Relaxed structures from a DFT study of the reaction SiH2Cl2(g) → SiH2Cl* + Cl* (dissociative adsorption) at the two atoms of the upper terrace's last dimer (bare Si and bare Si) on otherwise H-covered Si(001)-2×1 with rebonded SB steps

They can include metastable forms and reference structures, such as a clean host or a free molecule. Learned potentials proposed many of the starting structures, and made any amorphous part.

A slab (Cl2H92Si205), relaxed in r2SCAN+rVV10 with the first 128 atoms held:
299
Lattice="15.3748 0 0 0 30.7495 0 0 0 27.5" pbc="T T F"
H 1.922 0.789 6
H 5.766 0.789 6
H 9.609 0.789 6
H 13.453 0.789 6
H 1.922 3.055 6
H 5.766 3.055 6
H 9.609 3.055 6
H 13.453 3.055 6
H 1.922 4.633 6
H 5.766 4.633 6
H 9.609 4.633 6
H 13.453 4.633 6
H 1.922 6.899 6
H 5.766 6.899 6
H 9.609 6.899 6
H 13.453 6.899 6
H 1.922 8.476 6
H 5.766 8.476 6
H 9.609 8.476 6
H 13.453 8.476 6
H 1.922 10.742 6
H 5.766 10.742 6
H 9.609 10.742 6
H 13.453 10.742 6
H 1.922 12.32 6
H 5.766 12.32 6
H 9.609 12.32 6
H 13.453 12.32 6
H 1.922 14.586 6
H 5.766 14.586 6
H 9.609 14.586 6
H 13.453 14.586 6
H 1.922 16.164 6
H 5.766 16.164 6
H 9.609 16.164 6
H 13.453 16.164 6
H 1.922 18.43 6
H 5.766 18.43 6
H 9.609 18.43 6
H 13.453 18.43 6
H 1.922 20.007 6
H 5.766 20.007 6
H 9.609 20.007 6
H 13.453 20.007 6
H 1.922 22.273 6
H 5.766 22.273 6
H 9.609 22.273 6
H 13.453 22.273 6
H 1.922 23.851 6
H 5.766 23.851 6
H 9.609 23.851 6
H 13.453 23.851 6
H 1.922 26.117 6
H 5.766 26.117 6
H 9.609 26.117 6
H 13.453 26.117 6
H 1.922 27.695 6
H 5.766 27.695 6
H 9.609 27.695 6
H 13.453 27.695 6
H 1.922 29.961 6
H 5.766 29.961 6
H 9.609 29.961 6
H 13.453 29.961 6
Si 1.922 1.922 6.968
Si 5.766 1.922 6.968
Si 9.609 1.922 6.968
Si 13.453 1.922 6.968
Si 1.922 5.766 6.968
Si 5.766 5.766 6.968
Si 9.609 5.766 6.968
Si 13.453 5.766 6.968
Si 1.922 9.609 6.968
Si 5.766 9.609 6.968
Si 9.609 9.609 6.968
Si 13.453 9.609 6.968
Si 1.922 13.453 6.968
Si 5.766 13.453 6.968
Si 9.609 13.453 6.968
Si 13.453 13.453 6.968
Si 1.922 17.297 6.968
Si 5.766 17.297 6.968
Si 9.609 17.297 6.968
Si 13.453 17.297 6.968
Si 1.922 21.14 6.968
Si 5.766 21.14 6.968
Si 9.609 21.14 6.968
Si 13.453 21.14 6.968
Si 1.922 24.984 6.968
Si 5.766 24.984 6.968
Si 9.609 24.984 6.968
Si 13.453 24.984 6.968
Si 1.922 28.828 6.968
Si 5.766 28.828 6.968
Si 9.609 28.828 6.968
Si 13.453 28.828 6.968
Si 0 1.922 8.327
Si 3.844 1.922 8.327
Si 7.687 1.922 8.327
Si 11.531 1.922 8.327
Si 0 5.766 8.327
Si 3.844 5.766 8.327
Si 7.687 5.766 8.327
Si 11.531 5.766 8.327
Si 0 9.609 8.327
Si 3.844 9.609 8.327
Si 7.687 9.609 8.327
Si 11.531 9.609 8.327
Si 0 13.453 8.327
Si 3.844 13.453 8.327
Si 7.687 13.453 8.327
Si 11.531 13.453 8.327
Si 0 17.297 8.327
Si 3.844 17.297 8.327
Si 7.687 17.297 8.327
Si 11.531 17.297 8.327
Si 0 21.14 8.327
Si 3.844 21.14 8.327
Si 7.687 21.14 8.327
Si 11.531 21.14 8.327
Si 0 24.984 8.327
Si 3.844 24.984 8.327
Si 7.687 24.984 8.327
Si 11.531 24.984 8.327
Si 0 28.828 8.327
Si 3.844 28.828 8.327
Si 7.687 28.828 8.327
Si 11.531 28.828 8.327
Si 0 3.844 9.63
Si 3.844 3.843 9.63
Si 7.688 3.843 9.63
Si 11.531 3.843 9.63
Si 3.857 11.526 9.615
Si 7.658 11.523 9.61
Si 11.541 11.527 9.618
Si 15.347 11.527 9.617
Si 3.864 26.911 9.615
Si 7.668 26.911 9.615
Si 11.551 26.911 9.615
Si 15.356 26.911 9.615
Si 3.873 15.38 9.672
Si 7.674 15.379 9.675
Si 11.558 15.381 9.671
Si 15.35 15.38 9.67
Si 3.875 19.219 9.71
Si 7.652 19.221 9.707
Si 11.564 19.22 9.709
Si 15.339 19.218 9.713
Si 3.869 23.057 9.669
Si 7.663 23.057 9.669
Si 11.557 23.057 9.668
Si 15.351 23.057 9.668
Si 3.843 7.716 9.791
Si 7.688 7.717 9.794
Si 11.536 7.716 9.792
Si 15.373 7.717 9.794
Si 3.846 30.719 9.794
Si 7.686 30.719 9.794
Si 11.533 30.719 9.794
Si 15.373 30.719 9.794
Si 1.922 3.843 10.944
Si 5.766 3.841 10.944
Si 9.61 3.841 10.944
Si 13.453 3.843 10.944
Si 1.916 11.496 10.868
Si 9.592 11.489 10.863
Si 1.922 26.94 10.869
Si 9.61 26.945 10.868
Si 5.76 11.574 10.955
Si 13.444 11.578 10.963
Si 1.924 15.381 10.953
Si 9.62 15.379 10.969
Si 1.921 19.218 11.007
Si 9.607 19.235 10.997
Si 1.923 23.056 10.953
Si 9.61 23.064 10.952
Si 5.766 26.858 10.957
Si 13.454 26.859 10.957
Si 5.775 15.426 11.078
Si 13.453 15.429 11.078
Si 5.767 23.011 11.073
Si 13.454 23.011 11.072
Si 1.921 7.756 11.233
Si 5.763 7.768 11.236
Si 9.615 7.75 11.231
Si 13.454 7.776 11.245
Si 5.765 19.224 11.171
Si 13.45 19.219 11.179
Si 1.922 30.679 11.234
Si 5.765 30.659 11.244
Si 9.61 30.681 11.233
Si 13.454 30.66 11.244
Si 1.919 13.392 12.161
Si 9.616 13.385 12.178
Si 1.923 25.044 12.161
Si 9.61 25.05 12.159
Si 5.759 13.463 12.339
Si 13.448 13.47 12.344
Si 1.922 17.269 12.305
Si 9.623 17.285 12.303
Si 1.923 21.168 12.304
Si 9.612 21.178 12.301
Si 5.767 24.969 12.339
Si 13.453 24.969 12.337
Si 1.922 2.009 12.428
Si 5.766 2.002 12.426
Si 9.61 2.009 12.429
Si 13.453 2.002 12.426
Si 1.922 5.677 12.428
Si 5.765 5.681 12.425
Si 9.611 5.674 12.427
Si 13.453 5.683 12.426
Si 1.92 9.847 12.524
Si 9.627 9.837 12.515
Si 5.757 9.864 12.547
Si 1.922 28.588 12.525
Si 9.61 28.593 12.523
Si 13.452 9.875 12.561
Si 5.76 17.278 12.553
Si 13.448 17.272 12.565
Si 5.769 21.168 12.559
Si 13.453 21.169 12.556
Si 5.765 28.559 12.558
Si 13.454 28.559 12.558
Si -0.001 2.637 13.641
Si 3.845 2.637 13.641
Si 7.686 2.638 13.641
Si 11.534 2.636 13.642
Si -0.001 5.048 13.641
Si 3.845 5.048 13.641
Si 7.687 5.049 13.64
Si 11.534 5.047 13.642
Si 0.061 13.132 13.568
Si 3.776 13.128 13.568
Si 7.729 13.055 13.57
Si 11.472 13.14 13.589
Si 0.063 25.304 13.566
Si 3.782 25.304 13.567
Si 7.752 25.313 13.566
Si 11.47 25.31 13.566
Si 0.024 10.633 13.736
Si 3.82 10.629 13.735
Si 7.713 10.571 13.722
Si 11.517 10.638 13.744
Si 0.024 27.803 13.736
Si 3.821 27.803 13.736
Si 7.712 27.809 13.734
Si 11.508 27.807 13.734
Si 0.116 17.18 13.805
Si 3.727 17.181 13.806
Si 7.798 17.247 13.801
Si 11.411 17.17 13.823
Si 0.116 21.257 13.803
Si 3.729 21.257 13.804
Si 7.809 21.277 13.805
Si 11.417 21.268 13.803
Si 8.646 15.076 14.466
Si 0.713 15.066 14.901
Si 3.134 15.065 14.901
Si 0.712 23.37 14.9
Si 3.133 23.371 14.9
Si 8.403 23.386 14.901
Si 10.822 23.381 14.9
H 0 2.111 15.039
H 3.844 2.111 15.039
H 7.687 2.112 15.039
H 11.533 2.11 15.039
H 0 5.574 15.039
H 3.845 5.575 15.039
H 7.687 5.576 15.038
H 11.532 5.574 15.039
Si 10.872 15.078 14.96
Si 0.714 19.219 14.981
Si 3.129 19.22 14.981
Si 10.836 19.232 14.983
Si 8.424 19.26 14.995
H 0.042 10.142 15.146
H 3.807 10.136 15.144
H 7.722 10.098 15.137
H 11.487 10.123 15.145
H 0.04 28.294 15.145
H 3.805 28.294 15.145
H 7.728 28.3 15.144
H 11.492 28.299 15.144
H 0.231 15.067 16.315
H 3.621 15.065 16.313
H 0.228 23.37 16.313
H 3.617 23.37 16.314
H 7.915 23.382 16.313
H 11.31 23.379 16.312
H 0.222 19.22 16.391
H 3.623 19.219 16.391
H 7.915 19.234 16.398
H 11.321 19.241 16.397
Cl 9.327 12.134 17.165
Cl 7.265 14.766 17.465
Si 8.861 13.771 18.292
H 10.014 14.683 18.331
H 8.433 13.306 19.623

A slab (Cl2H92Si205), relaxed in r2SCAN+rVV10 with the first 128 atoms held:
299
Lattice="15.3748 0 0 0 30.7495 0 0 0 27.5" pbc="T T F"
H 1.922 0.789 6
H 5.766 0.789 6
H 9.609 0.789 6
H 13.453 0.789 6
H 1.922 3.055 6
H 5.766 3.055 6
H 9.609 3.055 6
H 13.453 3.055 6
H 1.922 4.633 6
H 5.766 4.633 6
H 9.609 4.633 6
H 13.453 4.633 6
H 1.922 6.899 6
H 5.766 6.899 6
H 9.609 6.899 6
H 13.453 6.899 6
H 1.922 8.476 6
H 5.766 8.476 6
H 9.609 8.476 6
H 13.453 8.476 6
H 1.922 10.742 6
H 5.766 10.742 6
H 9.609 10.742 6
H 13.453 10.742 6
H 1.922 12.32 6
H 5.766 12.32 6
H 9.609 12.32 6
H 13.453 12.32 6
H 1.922 14.586 6
H 5.766 14.586 6
H 9.609 14.586 6
H 13.453 14.586 6
H 1.922 16.164 6
H 5.766 16.164 6
H 9.609 16.164 6
H 13.453 16.164 6
H 1.922 18.43 6
H 5.766 18.43 6
H 9.609 18.43 6
H 13.453 18.43 6
H 1.922 20.007 6
H 5.766 20.007 6
H 9.609 20.007 6
H 13.453 20.007 6
H 1.922 22.273 6
H 5.766 22.273 6
H 9.609 22.273 6
H 13.453 22.273 6
H 1.922 23.851 6
H 5.766 23.851 6
H 9.609 23.851 6
H 13.453 23.851 6
H 1.922 26.117 6
H 5.766 26.117 6
H 9.609 26.117 6
H 13.453 26.117 6
H 1.922 27.695 6
H 5.766 27.695 6
H 9.609 27.695 6
H 13.453 27.695 6
H 1.922 29.961 6
H 5.766 29.961 6
H 9.609 29.961 6
H 13.453 29.961 6
Si 1.922 1.922 6.968
Si 5.766 1.922 6.968
Si 9.609 1.922 6.968
Si 13.453 1.922 6.968
Si 1.922 5.766 6.968
Si 5.766 5.766 6.968
Si 9.609 5.766 6.968
Si 13.453 5.766 6.968
Si 1.922 9.609 6.968
Si 5.766 9.609 6.968
Si 9.609 9.609 6.968
Si 13.453 9.609 6.968
Si 1.922 13.453 6.968
Si 5.766 13.453 6.968
Si 9.609 13.453 6.968
Si 13.453 13.453 6.968
Si 1.922 17.297 6.968
Si 5.766 17.297 6.968
Si 9.609 17.297 6.968
Si 13.453 17.297 6.968
Si 1.922 21.14 6.968
Si 5.766 21.14 6.968
Si 9.609 21.14 6.968
Si 13.453 21.14 6.968
Si 1.922 24.984 6.968
Si 5.766 24.984 6.968
Si 9.609 24.984 6.968
Si 13.453 24.984 6.968
Si 1.922 28.828 6.968
Si 5.766 28.828 6.968
Si 9.609 28.828 6.968
Si 13.453 28.828 6.968
Si 0 1.922 8.327
Si 3.844 1.922 8.327
Si 7.687 1.922 8.327
Si 11.531 1.922 8.327
Si 0 5.766 8.327
Si 3.844 5.766 8.327
Si 7.687 5.766 8.327
Si 11.531 5.766 8.327
Si 0 9.609 8.327
Si 3.844 9.609 8.327
Si 7.687 9.609 8.327
Si 11.531 9.609 8.327
Si 0 13.453 8.327
Si 3.844 13.453 8.327
Si 7.687 13.453 8.327
Si 11.531 13.453 8.327
Si 0 17.297 8.327
Si 3.844 17.297 8.327
Si 7.687 17.297 8.327
Si 11.531 17.297 8.327
Si 0 21.14 8.327
Si 3.844 21.14 8.327
Si 7.687 21.14 8.327
Si 11.531 21.14 8.327
Si 0 24.984 8.327
Si 3.844 24.984 8.327
Si 7.687 24.984 8.327
Si 11.531 24.984 8.327
Si 0 28.828 8.327
Si 3.844 28.828 8.327
Si 7.687 28.828 8.327
Si 11.531 28.828 8.327
Si 0 3.843 9.63
Si 3.844 3.843 9.63
Si 7.688 3.843 9.63
Si 11.531 3.843 9.63
Si 3.859 11.526 9.615
Si 7.661 11.523 9.611
Si 11.543 11.526 9.617
Si 15.35 11.527 9.616
Si 3.863 26.911 9.615
Si 7.668 26.911 9.615
Si 11.551 26.911 9.615
Si 15.356 26.911 9.615
Si 3.874 15.38 9.673
Si 7.674 15.379 9.675
Si 11.554 15.38 9.672
Si 15.349 15.38 9.672
Si 3.875 19.22 9.71
Si 7.653 19.221 9.707
Si 11.564 19.221 9.709
Si 15.34 19.219 9.712
Si 3.869 23.057 9.669
Si 7.663 23.057 9.668
Si 11.557 23.058 9.668
Si 15.351 23.057 9.668
Si -0.001 7.716 9.792
Si 3.843 7.715 9.791
Si 7.687 7.716 9.793
Si 11.535 7.715 9.792
Si 3.846 30.719 9.794
Si 7.685 30.719 9.794
Si 11.534 30.72 9.794
Si 15.373 30.719 9.794
Si 1.922 3.843 10.944
Si 5.766 3.841 10.944
Si 9.61 3.84 10.944
Si 13.453 3.842 10.944
Si 1.918 11.496 10.869
Si 9.596 11.483 10.864
Si 1.922 26.94 10.869
Si 9.61 26.946 10.867
Si 5.762 11.573 10.956
Si 13.447 11.576 10.96
Si 1.923 15.38 10.954
Si 9.617 15.374 10.975
Si 1.921 19.219 11.007
Si 9.608 19.235 10.999
Si 1.922 23.057 10.953
Si 9.61 23.066 10.95
Si 5.765 26.859 10.957
Si 13.454 26.86 10.957
Si 5.776 15.426 11.08
Si 13.45 15.429 11.079
Si 5.766 23.013 11.073
Si 13.454 23.013 11.071
Si 9.614 7.746 11.231
Si 1.922 7.755 11.233
Si 5.762 7.767 11.236
Si 13.456 7.772 11.241
Si 5.765 19.226 11.172
Si 13.45 19.222 11.177
Si 1.922 30.679 11.233
Si 5.765 30.66 11.244
Si 9.61 30.682 11.232
Si 13.454 30.66 11.244
Si 1.92 13.392 12.161
Si 9.611 13.377 12.181
Si 1.922 25.044 12.161
Si 9.61 25.052 12.159
Si 5.76 13.461 12.342
Si 13.454 13.467 12.342
Si 1.921 17.27 12.304
Si 9.616 17.283 12.307
Si 1.922 21.169 12.304
Si 9.611 21.181 12.3
Si 5.767 24.97 12.339
Si 13.453 24.97 12.337
Si 1.922 2.009 12.428
Si 5.766 2.002 12.426
Si 9.61 2.009 12.429
Si 13.454 2.002 12.426
Si 1.922 5.676 12.429
Si 5.765 5.68 12.426
Si 9.611 5.671 12.427
Si 13.453 5.681 12.426
Si 1.921 9.845 12.523
Si 9.622 9.829 12.514
Si 5.756 9.861 12.548
Si 1.922 28.589 12.525
Si 9.61 28.595 12.522
Si 13.457 9.869 12.554
Si 5.758 17.281 12.555
Si 13.453 17.276 12.563
Si 5.767 21.171 12.558
Si 13.453 21.171 12.556
Si 5.765 28.561 12.557
Si 13.454 28.561 12.557
Si -0.001 2.637 13.642
Si 3.845 2.637 13.642
Si 7.686 2.637 13.642
Si 11.534 2.636 13.642
Si -0.001 5.048 13.642
Si 3.845 5.048 13.642
Si 7.686 5.048 13.641
Si 11.534 5.047 13.642
Si 7.728 13.049 13.574
Si 0.063 13.129 13.569
Si 3.776 13.127 13.57
Si 11.478 13.11 13.58
Si 0.063 25.305 13.567
Si 3.782 25.305 13.567
Si 7.751 25.317 13.565
Si 11.469 25.315 13.565
Si 0.024 10.629 13.735
Si 3.819 10.627 13.735
Si 7.709 10.564 13.726
Si 11.52 10.613 13.738
Si 0.024 27.804 13.736
Si 3.82 27.804 13.736
Si 7.712 27.811 13.733
Si 11.508 27.81 13.733
Si 0.117 17.182 13.806
Si 3.725 17.183 13.807
Si 11.416 17.202 13.82
Si 7.794 17.26 13.809
Si 0.116 21.259 13.804
Si 3.729 21.259 13.805
Si 7.808 21.288 13.802
Si 11.416 21.28 13.802
Si 8.601 15.087 14.486
Si 10.828 15.083 14.844
Si 0.711 15.066 14.901
Si 3.132 15.065 14.901
Si 0.712 23.372 14.901
Si 3.132 23.372 14.901
Si 8.402 23.394 14.901
Si 10.821 23.389 14.9
H 0 2.111 15.039
H 3.844 2.111 15.039
H 7.686 2.11 15.039
H 11.533 2.109 15.039
H -0.001 5.575 15.039
H 3.845 5.575 15.039
H 7.687 5.575 15.038
H 11.532 5.574 15.039
Si 0.714 19.221 14.982
Si 3.128 19.222 14.982
Si 8.419 19.277 14.997
Si 10.83 19.254 14.989
H 0.039 10.138 15.145
H 3.806 10.134 15.144
H 7.72 10.087 15.14
H 11.501 10.101 15.139
H 0.04 28.295 15.145
H 3.805 28.296 15.145
H 7.728 28.303 15.143
H 11.492 28.301 15.143
H 0.229 15.067 16.315
H 3.617 15.066 16.313
H 0.227 23.371 16.314
H 3.617 23.371 16.314
H 7.912 23.386 16.312
H 11.311 23.384 16.312
H 0.221 19.221 16.392
H 3.623 19.22 16.392
H 7.911 19.256 16.401
H 11.321 19.254 16.4
Cl 9.583 11.972 17.008
H 8.199 14.434 17.578
Si 9.325 13.664 18.135
H 10.589 14.417 18.163
Cl 8.843 13.117 20.045
